Relaxed structures from a DFT study of Ti(CH3NCH2)(N(CH3)2)3 adsorbed on Si-terminated TiSi(210) (axes b < c < a)

They can include metastable forms and reference structures, such as a clean host or a free molecule. Learned potentials proposed many of the starting structures, and made any amorphous part.

A slab (C8H23N4Si64Ti65), relaxed in rev-vdW-DF2 with the first 72 atoms held:
164
Lattice="13.9654 0 0 -0.3216 13.9617 0 0 0 27.5" pbc="T T F"
Si 6.966 1.031 6
Si 13.211 1.752 6
Si 3.394 4.522 6
Si 9.639 5.242 6
Si -0.178 8.012 6
Si 6.067 8.733 6
Si 10.216 11.503 6
Si 2.496 12.223 6
Ti 4.547 0.161 6.142
Ti 8.825 2.804 6.142
Ti 0.975 3.652 6.142
Ti 5.253 6.295 6.142
Ti 11.369 7.142 6.142
Ti 1.682 9.785 6.142
Ti 7.797 10.633 6.142
Ti 12.075 13.275 6.142
Ti 1.365 0.478 6.636
Ti 5.644 3.121 6.636
Ti 11.759 3.969 6.636
Ti 2.072 6.612 6.636
Ti 8.187 7.459 6.636
Ti 12.466 10.102 6.636
Ti 4.616 10.95 6.636
Ti 8.894 13.593 6.636
Si 10.945 1.531 6.778
Si 3.225 2.251 6.778
Si 7.373 5.021 6.778
Si 13.618 5.742 6.778
Si 3.802 8.511 6.778
Si 10.047 9.232 6.778
Si 0.23 12.002 6.778
Si 6.475 12.723 6.778
Si 1.505 2.589 8.426
Si 7.75 3.309 8.426
Si 11.899 6.079 8.426
Si 4.179 6.8 8.426
Si 8.327 9.57 8.426
Si 0.607 10.29 8.426
Si 4.755 13.06 8.426
Si 11.001 13.781 8.426
Ti 6.936 0.871 8.568
Ti 13.052 1.719 8.568
Ti 3.365 4.362 8.568
Ti 9.48 5.209 8.568
Ti 13.758 7.852 8.568
Ti 5.908 8.7 8.568
Ti 10.186 11.343 8.568
Ti 2.336 12.19 8.568
Ti 3.755 1.188 9.062
Ti 9.87 2.036 9.062
Ti 0.183 4.679 9.062
Ti 6.298 5.526 9.062
Ti 10.577 8.169 9.062
Ti 2.727 9.017 9.062
Ti 7.005 11.66 9.062
Ti 13.12 12.507 9.062
Si 1.336 0.318 9.204
Si 5.484 3.088 9.204
Si 11.73 3.809 9.204
Si 1.913 6.579 9.204
Si 8.158 7.299 9.204
Si 12.306 10.069 9.204
Si 4.586 10.79 9.204
Si 8.735 13.559 9.204
Si 13.582 0.656 10.852
Si 5.862 1.377 10.852
Si 10.01 4.146 10.852
Si 2.29 4.867 10.852
Si 6.438 7.637 10.852
Si 12.683 8.357 10.852
Si 2.866 11.127 10.852
Si 9.112 11.848 10.852
Ti 1.48 2.417 11.037
Ti 7.583 3.277 11.042
Ti 11.869 5.913 11.042
Ti 4.001 6.781 11.044
Ti 8.305 9.396 11.025
Ti 0.439 10.253 11.013
Ti 4.728 12.889 11.036
Ti 10.829 13.758 11.028
Ti 7.982 0.111 11.49
Ti 12.251 2.725 11.507
Ti 4.404 3.593 11.508
Ti 8.682 6.224 11.515
Ti 0.829 7.087 11.512
Ti 5.105 9.729 11.506
Ti 11.242 10.58 11.456
Ti 1.557 13.216 11.491
Si 3.63 1.121 11.619
Si 0.05 4.607 11.623
Si 6.22 5.402 11.627
Si 10.446 8.089 11.628
Si 2.644 8.903 11.637
Si 6.886 11.597 11.624
Si 9.802 1.902 11.658
Si 13.094 12.367 11.652
Ti 5.732 1.38 13.348
Ti 12.561 8.308 13.334
Si 11.38 12.635 13.325
Ti 13.512 0.538 13.374
Ti 9.952 4.042 13.354
Ti 2.157 4.871 13.357
Ti 6.405 7.5 13.351
Si 7.145 9.965 13.433
Ti 2.849 11.023 13.357
Si 8.193 2.194 13.521
Si 0.387 3.014 13.51
Si 4.601 5.688 13.536
Si 10.753 6.494 13.544
Si 1.011 9.225 13.524
Si 3.629 13.491 13.52
Ti 8.967 11.778 13.564
Ti 2.529 1.735 13.753
Ti 6.848 4.315 13.768
Ti 12.94 5.257 13.764
Ti 3.275 7.814 13.772
Ti 9.293 8.686 13.765
Ti 5.758 12.185 13.756
Ti 10.491 0.79 13.958
Si 11.198 10.343 14.002
Ti 13.588 11.353 14.014
Si 12.038 2.849 14.105
Si 1.359 13.228 14.128
Si 7.584 13.899 14.127
Si 4.38 3.414 14.192
Si 8.476 6.208 14.206
Si 0.819 6.93 14.189
Si 4.911 9.706 14.195
H 13.26 0.565 15.402
C 12.319 1.198 15.479
H 8.072 9.487 15.81
N 11.171 0.431 15.921
H 9.895 9.309 15.867
N 9.166 11.331 15.946
Ti 11.084 12.273 16.039
N 13.106 11.436 16.137
H 12.594 1.962 16.231
C 9.019 9.896 16.231
H 9.707 1.96 16.276
H 12.405 9.412 16.256
H 7.138 11.608 16.531
H 8.132 13.072 16.606
H 0.15 9.631 16.685
H -0.025 13.324 16.715
C 10.303 1.212 16.831
C 13.112 10.09 16.757
C 8.147 11.992 16.785
H 1.068 11.941 16.901
C 0.015 12.263 16.998
H 8.966 9.677 17.313
H 9.618 0.541 17.359
H 10.905 1.762 17.574
H 12.85 10.156 17.828
H 8.317 11.802 17.86
N 11.066 12.387 18.01
H -0.28 12.165 18.055
H 12.371 0.297 18.212
H 10.427 10.388 18.328
C 11.573 13.481 18.821
C 10.696 11.291 18.888
H 10.766 13.951 19.42
H 9.84 11.559 19.543
H 12.332 13.122 19.544
H 11.533 11.019 19.562

A slab (C8H23N4Si64Ti65), relaxed in rev-vdW-DF2 with the first 72 atoms held:
164
Lattice="13.9654 0 0 -0.3216 13.9617 0 0 0 27.5" pbc="T T F"
Si 6.966 1.031 6
Si 13.211 1.752 6
Si 3.394 4.522 6
Si 9.639 5.242 6
Si -0.178 8.012 6
Si 6.067 8.733 6
Si 10.216 11.503 6
Si 2.496 12.223 6
Ti 4.547 0.161 6.142
Ti 8.825 2.804 6.142
Ti 0.975 3.652 6.142
Ti 5.253 6.295 6.142
Ti 11.369 7.142 6.142
Ti 1.682 9.785 6.142
Ti 7.797 10.633 6.142
Ti 12.075 13.275 6.142
Ti 1.365 0.478 6.636
Ti 5.644 3.121 6.636
Ti 11.759 3.969 6.636
Ti 2.072 6.612 6.636
Ti 8.187 7.459 6.636
Ti 12.466 10.102 6.636
Ti 4.616 10.95 6.636
Ti 8.894 13.593 6.636
Si 10.945 1.531 6.778
Si 3.225 2.251 6.778
Si 7.373 5.021 6.778
Si 13.618 5.742 6.778
Si 3.802 8.511 6.778
Si 10.047 9.232 6.778
Si 0.23 12.002 6.778
Si 6.475 12.723 6.778
Si 1.505 2.589 8.426
Si 7.75 3.309 8.426
Si 11.899 6.079 8.426
Si 4.179 6.8 8.426
Si 8.327 9.57 8.426
Si 0.607 10.29 8.426
Si 4.755 13.06 8.426
Si 11.001 13.781 8.426
Ti 6.936 0.871 8.568
Ti 13.052 1.719 8.568
Ti 3.365 4.362 8.568
Ti 9.48 5.209 8.568
Ti 13.758 7.852 8.568
Ti 5.908 8.7 8.568
Ti 10.186 11.343 8.568
Ti 2.336 12.19 8.568
Ti 3.755 1.188 9.062
Ti 9.87 2.036 9.062
Ti 0.183 4.679 9.062
Ti 6.298 5.526 9.062
Ti 10.577 8.169 9.062
Ti 2.727 9.017 9.062
Ti 7.005 11.66 9.062
Ti 13.12 12.507 9.062
Si 1.336 0.318 9.204
Si 5.484 3.088 9.204
Si 11.73 3.809 9.204
Si 1.913 6.579 9.204
Si 8.158 7.299 9.204
Si 12.306 10.069 9.204
Si 4.586 10.79 9.204
Si 8.735 13.559 9.204
Si 13.582 0.656 10.852
Si 5.862 1.377 10.852
Si 10.01 4.146 10.852
Si 2.29 4.867 10.852
Si 6.438 7.637 10.852
Si 12.683 8.357 10.852
Si 2.866 11.127 10.852
Si 9.112 11.848 10.852
Ti 1.483 2.414 11.035
Ti 7.578 3.28 11.036
Ti 11.876 5.911 11.031
Ti 4.007 6.773 11.044
Ti 8.293 9.399 11.014
Ti 0.433 10.258 11.017
Ti 4.735 12.887 11.041
Ti 10.84 13.748 11.034
Ti 7.974 0.094 11.513
Ti 12.254 2.735 11.513
Ti 4.404 3.588 11.505
Ti 8.68 6.242 11.504
Ti 0.815 7.076 11.541
Ti 5.115 9.72 11.518
Ti 11.236 10.589 11.463
Ti 1.552 13.215 11.502
Si 3.634 1.114 11.627
Si 9.794 1.904 11.619
Si 0.061 4.595 11.622
Si 6.223 5.397 11.623
Si 2.65 8.891 11.61
Si 6.883 11.58 11.62
Si 10.43 8.127 11.676
Si 13.085 12.37 11.681
Ti 9.986 4 13.346
Ti 2.875 11.003 13.35
Ti 8.97 11.867 13.33
Ti 13.574 0.549 13.356
Ti 5.735 1.359 13.355
Ti 2.179 4.828 13.354
Si 10.727 6.46 13.426
Ti 6.43 7.498 13.354
Ti 12.531 8.298 13.45
Si 1.042 9.203 13.436
Si 8.178 2.187 13.525
Si 0.37 3.003 13.529
Si 4.62 5.676 13.531
Si 7.232 9.959 13.486
Si 11.432 12.719 13.471
Si 3.63 13.47 13.531
Ti 12.899 5.198 13.736
Ti 3.347 7.826 13.723
Ti 10.417 0.841 13.77
Ti 2.522 1.718 13.763
Ti 6.85 4.3 13.76
Ti 5.787 12.191 13.757
Si 11.167 10.44 13.978
Ti 13.612 11.261 14.048
Ti 9.397 8.694 14.069
Si 12.063 2.722 14.199
Si 4.383 3.397 14.186
Si 8.491 6.172 14.182
Si 4.962 9.712 14.199
Si 1.357 13.195 14.169
Si 7.63 13.883 14.2
Si 0.928 6.876 14.273
H 12.799 5.56 15.848
N 12.771 7.708 15.877
H 11.162 6.309 16.001
C 0.263 7.615 15.986
H 0.719 8.599 16.146
H 9.277 11.213 16.082
N 9.697 9.115 16.238
N 13.223 11.144 16.178
C 12.212 6.424 16.278
Ti 11.881 9.428 16.288
H 7.846 10.191 16.374
H 11.432 12.301 16.365
H 1.234 10.372 16.47
H 12.931 13.242 16.49
C 8.917 10.318 16.615
H 0.565 6.951 16.818
C 12.463 12.275 16.754
H 9.716 7.088 16.934
H 8.146 7.896 17.05
C 0.512 11.041 16.959
H 0.996 12.032 17.026
C 9.236 8.046 17.156
H 12.328 6.257 17.366
H 8.981 10.506 17.702
H 12.437 12.203 17.854
H 0.31 10.673 17.982
H 9.449 8.309 18.208
N 12.008 9.305 18.243
H 13.451 7.762 18.425
H 10.708 10.954 18.577
C 12.813 8.401 19.044
C 11.289 10.204 19.129
H 12.177 7.749 19.68
H 13.477 8.963 19.734
H 10.587 9.651 19.787
H 11.987 10.752 19.796

A slab (C8H23N4Si64Ti65), relaxed in rev-vdW-DF2 with the first 72 atoms held:
164
Lattice="13.9654 0 0 -0.3216 13.9617 0 0 0 27.5" pbc="T T F"
Si 6.966 1.031 6
Si 13.211 1.752 6
Si 3.394 4.522 6
Si 9.639 5.242 6
Si -0.178 8.012 6
Si 6.067 8.733 6
Si 10.216 11.503 6
Si 2.496 12.223 6
Ti 4.547 0.161 6.142
Ti 8.825 2.804 6.142
Ti 0.975 3.652 6.142
Ti 5.253 6.295 6.142
Ti 11.369 7.142 6.142
Ti 1.682 9.785 6.142
Ti 7.797 10.633 6.142
Ti 12.075 13.275 6.142
Ti 1.365 0.478 6.636
Ti 5.644 3.121 6.636
Ti 11.759 3.969 6.636
Ti 2.072 6.612 6.636
Ti 8.187 7.459 6.636
Ti 12.466 10.102 6.636
Ti 4.616 10.95 6.636
Ti 8.894 13.593 6.636
Si 10.945 1.531 6.778
Si 3.225 2.251 6.778
Si 7.373 5.021 6.778
Si 13.618 5.742 6.778
Si 3.802 8.511 6.778
Si 10.047 9.232 6.778
Si 0.23 12.002 6.778
Si 6.475 12.723 6.778
Si 1.505 2.589 8.426
Si 7.75 3.309 8.426
Si 11.899 6.079 8.426
Si 4.179 6.8 8.426
Si 8.327 9.57 8.426
Si 0.607 10.29 8.426
Si 4.755 13.06 8.426
Si 11.001 13.781 8.426
Ti 6.936 0.871 8.568
Ti 13.052 1.719 8.568
Ti 3.365 4.362 8.568
Ti 9.48 5.209 8.568
Ti 13.758 7.852 8.568
Ti 5.908 8.7 8.568
Ti 10.186 11.343 8.568
Ti 2.336 12.19 8.568
Ti 3.755 1.188 9.062
Ti 9.87 2.036 9.062
Ti 0.183 4.679 9.062
Ti 6.298 5.526 9.062
Ti 10.577 8.169 9.062
Ti 2.727 9.017 9.062
Ti 7.005 11.66 9.062
Ti 13.12 12.507 9.062
Si 1.336 0.318 9.204
Si 5.484 3.088 9.204
Si 11.73 3.809 9.204
Si 1.913 6.579 9.204
Si 8.158 7.299 9.204
Si 12.306 10.069 9.204
Si 4.586 10.79 9.204
Si 8.735 13.559 9.204
Si 13.582 0.656 10.852
Si 5.862 1.377 10.852
Si 10.01 4.146 10.852
Si 2.29 4.867 10.852
Si 6.438 7.637 10.852
Si 12.683 8.357 10.852
Si 2.866 11.127 10.852
Si 9.112 11.848 10.852
Ti 1.483 2.418 11.037
Ti 7.577 3.283 11.041
Ti 11.873 5.907 11.037
Ti 4.009 6.759 11.014
Ti 8.298 9.409 11.033
Ti 0.451 10.265 11.049
Ti 4.716 12.885 11.032
Ti 10.831 13.748 11.044
Ti 5.139 9.728 11.449
Ti 7.981 0.112 11.503
Ti 12.253 2.739 11.508
Ti 4.402 3.592 11.514
Ti 8.678 6.231 11.512
Ti 0.846 7.066 11.486
Ti 11.227 10.572 11.512
Ti 1.545 13.214 11.46
Si 3.635 1.111 11.617
Si 9.798 1.912 11.627
Si 0.055 4.598 11.622
Si 6.222 5.4 11.618
Si 10.447 8.092 11.618
Si 13.052 12.38 11.644
Si 2.695 8.871 11.677
Si 6.862 11.627 11.684
Ti 13.504 0.568 13.334
Ti 6.455 7.489 13.324
Ti 12.537 8.329 13.349
Ti 5.732 1.375 13.357
Ti 9.989 4.021 13.355
Ti 2.149 4.849 13.351
Si 1.002 9.07 13.385
Ti 9.005 11.833 13.359
Si 8.181 2.193 13.532
Si 0.365 3.007 13.531
Si 4.593 5.704 13.483
Si 10.764 6.483 13.523
Si 7.256 9.968 13.453
Si 11.44 12.664 13.539
Si 3.639 13.471 13.5
Ti 2.696 11.012 13.638
Ti 2.546 1.773 13.735
Ti 10.427 0.823 13.77
Ti 6.857 4.322 13.758
Ti 12.901 5.204 13.754
Ti 9.375 8.697 13.768
Ti -0.221 11.293 13.81
Si 4.963 9.659 13.95
Si 1.303 13.351 14.008
Ti 3.285 7.828 14.056
Ti 5.774 12.1 14.076
Si 12.056 2.729 14.196
Si 4.398 3.435 14.198
Si 8.506 6.207 14.199
Si 0.773 6.876 14.181
Si 11.225 10.393 14.2
Si 7.641 13.875 14.175
C 1.225 10.66 15.518
H 1.092 9.626 15.866
N 2.469 11.229 15.935
H 0.349 11.263 15.894
H 5.869 7.674 16.02
N 3.756 7.979 16.169
N 5.736 11.575 16.213
H 2.819 13.338 16.191
H 6.998 9.848 16.307
Ti 4.076 10.144 16.311
H 7.868 11.396 16.375
H 4.945 6.225 16.483
C 5.004 7.322 16.607
H 4.865 13.493 16.583
C 6.946 10.877 16.699
C 2.389 12.481 16.726
H 2.5 6.417 16.896
H 1.747 8.025 16.91
H 1.341 12.719 16.963
C 5.603 12.809 17.021
H 6.568 13.346 17.048
C 2.693 7.49 17.075
H 5.198 7.527 17.678
H 2.938 12.352 17.669
H 6.958 10.846 17.802
H 2.99 7.619 18.13
H 5.302 12.574 18.061
N 3.858 10.086 18.27
H 1.752 10.365 18.266
H 5.844 9.501 18.746
C 2.585 10.212 18.964
C 4.89 9.739 19.233
H 2.359 9.303 19.557
H 2.595 11.06 19.679
H 4.597 8.854 19.835
H 5.072 10.566 19.95

A slab (C8H23N4Si64Ti65), relaxed in rev-vdW-DF2 with the first 72 atoms held:
164
Lattice="13.9654 0 0 -0.3216 13.9617 0 0 0 27.5" pbc="T T F"
Si 6.966 1.031 6
Si 13.211 1.752 6
Si 3.394 4.522 6
Si 9.639 5.242 6
Si -0.178 8.012 6
Si 6.067 8.733 6
Si 10.216 11.503 6
Si 2.496 12.223 6
Ti 4.547 0.161 6.142
Ti 8.825 2.804 6.142
Ti 0.975 3.652 6.142
Ti 5.253 6.295 6.142
Ti 11.369 7.142 6.142
Ti 1.682 9.785 6.142
Ti 7.797 10.633 6.142
Ti 12.075 13.275 6.142
Ti 1.365 0.478 6.636
Ti 5.644 3.121 6.636
Ti 11.759 3.969 6.636
Ti 2.072 6.612 6.636
Ti 8.187 7.459 6.636
Ti 12.466 10.102 6.636
Ti 4.616 10.95 6.636
Ti 8.894 13.593 6.636
Si 10.945 1.531 6.778
Si 3.225 2.251 6.778
Si 7.373 5.021 6.778
Si 13.618 5.742 6.778
Si 3.802 8.511 6.778
Si 10.047 9.232 6.778
Si 0.23 12.002 6.778
Si 6.475 12.723 6.778
Si 1.505 2.589 8.426
Si 7.75 3.309 8.426
Si 11.899 6.079 8.426
Si 4.179 6.8 8.426
Si 8.327 9.57 8.426
Si 0.607 10.29 8.426
Si 4.755 13.06 8.426
Si 11.001 13.781 8.426
Ti 6.936 0.871 8.568
Ti 13.052 1.719 8.568
Ti 3.365 4.362 8.568
Ti 9.48 5.209 8.568
Ti 13.758 7.852 8.568
Ti 5.908 8.7 8.568
Ti 10.186 11.343 8.568
Ti 2.336 12.19 8.568
Ti 3.755 1.188 9.062
Ti 9.87 2.036 9.062
Ti 0.183 4.679 9.062
Ti 6.298 5.526 9.062
Ti 10.577 8.169 9.062
Ti 2.727 9.017 9.062
Ti 7.005 11.66 9.062
Ti 13.12 12.507 9.062
Si 1.336 0.318 9.204
Si 5.484 3.088 9.204
Si 11.73 3.809 9.204
Si 1.913 6.579 9.204
Si 8.158 7.299 9.204
Si 12.306 10.069 9.204
Si 4.586 10.79 9.204
Si 8.735 13.559 9.204
Si 13.582 0.656 10.852
Si 5.862 1.377 10.852
Si 10.01 4.146 10.852
Si 2.29 4.867 10.852
Si 6.438 7.637 10.852
Si 12.683 8.357 10.852
Si 2.866 11.127 10.852
Si 9.112 11.848 10.852
Ti 1.484 2.415 11.045
Ti 7.58 3.278 11.034
Ti 11.873 5.907 11.041
Ti 4.009 6.775 11.042
Ti 8.29 9.406 11.042
Ti 0.443 10.256 11.043
Ti 4.722 12.893 11.018
Ti 10.83 13.751 11.039
Ti 7.977 0.112 11.5
Ti 12.255 2.742 11.509
Ti 4.405 3.572 11.493
Ti 8.686 6.226 11.503
Ti 0.839 7.079 11.51
Ti 5.125 9.738 11.455
Ti 11.226 10.571 11.512
Ti 1.545 13.209 11.498
Si 3.634 1.107 11.629
Si 9.8 1.912 11.623
Si 0.058 4.6 11.625
Si 6.227 5.399 11.608
Si 10.446 8.094 11.623
Si 13.047 12.381 11.627
Si 2.672 8.879 11.679
Si 6.868 11.621 11.676
Ti 13.554 0.537 13.35
Ti 5.74 1.368 13.352
Ti 9.994 4.021 13.352
Ti 2.144 4.843 13.357
Si 4.574 5.615 13.401
Ti 6.329 7.497 13.419
Ti 12.554 8.334 13.353
Ti 2.788 11.03 13.367
Ti 8.999 11.831 13.354
Si 8.188 2.197 13.522
Si 0.371 2.997 13.535
Si 10.761 6.488 13.533
Si 1.037 9.158 13.491
Si 7.231 9.969 13.475
Si 11.44 12.659 13.535
Si 3.638 13.466 13.52
Ti 6.846 4.303 13.745
Ti 10.436 0.826 13.762
Ti 2.524 1.727 13.758
Ti 12.92 5.216 13.763
Ti 9.359 8.694 13.769
Ti 13.686 11.285 13.768
Si 4.931 9.777 13.946
Ti 3.376 7.801 13.984
Ti 5.783 12.157 14.04
Si 1.339 13.211 14.137
Si 12.066 2.727 14.192
Si 4.389 3.405 14.201
Si 8.476 6.211 14.173
Si 0.811 6.899 14.196
Si 11.211 10.381 14.196
Si 7.663 13.892 14.162
C 5.004 7.264 15.522
H 6.051 7.66 15.601
H 4.987 6.249 15.943
N 3.982 8.093 16.08
H 1.246 9.222 16.213
N 5.756 11.77 16.177
H 7.188 10.184 16.296
H 0.378 10.782 16.26
H 7.882 11.815 16.407
Ti 4.224 10.191 16.459
H 4.716 13.61 16.494
H 2.834 6.421 16.743
C 1.193 10.184 16.733
N 2.451 10.909 16.681
C 7.014 11.194 16.698
H 1.589 12.841 16.726
C 5.528 13.016 16.938
H 6.438 13.643 16.913
C 3.221 7.378 17.132
C 2.27 12.205 17.325
H 3.212 12.745 17.445
H 2.365 7.977 17.464
H 6.344 8.517 17.653
H 0.878 10.023 17.784
H 6.979 11.143 17.8
H 3.864 7.171 18.002
H 5.297 12.8 18.001
N 4.757 9.781 18.281
H 1.81 12.077 18.325
C 5.856 8.877 18.571
H 5.508 7.989 19.136
H 6.633 9.366 19.191
H 3.253 10.857 19.306
C 4.089 10.177 19.505
H 3.692 9.294 20.048
H 4.789 10.69 20.196
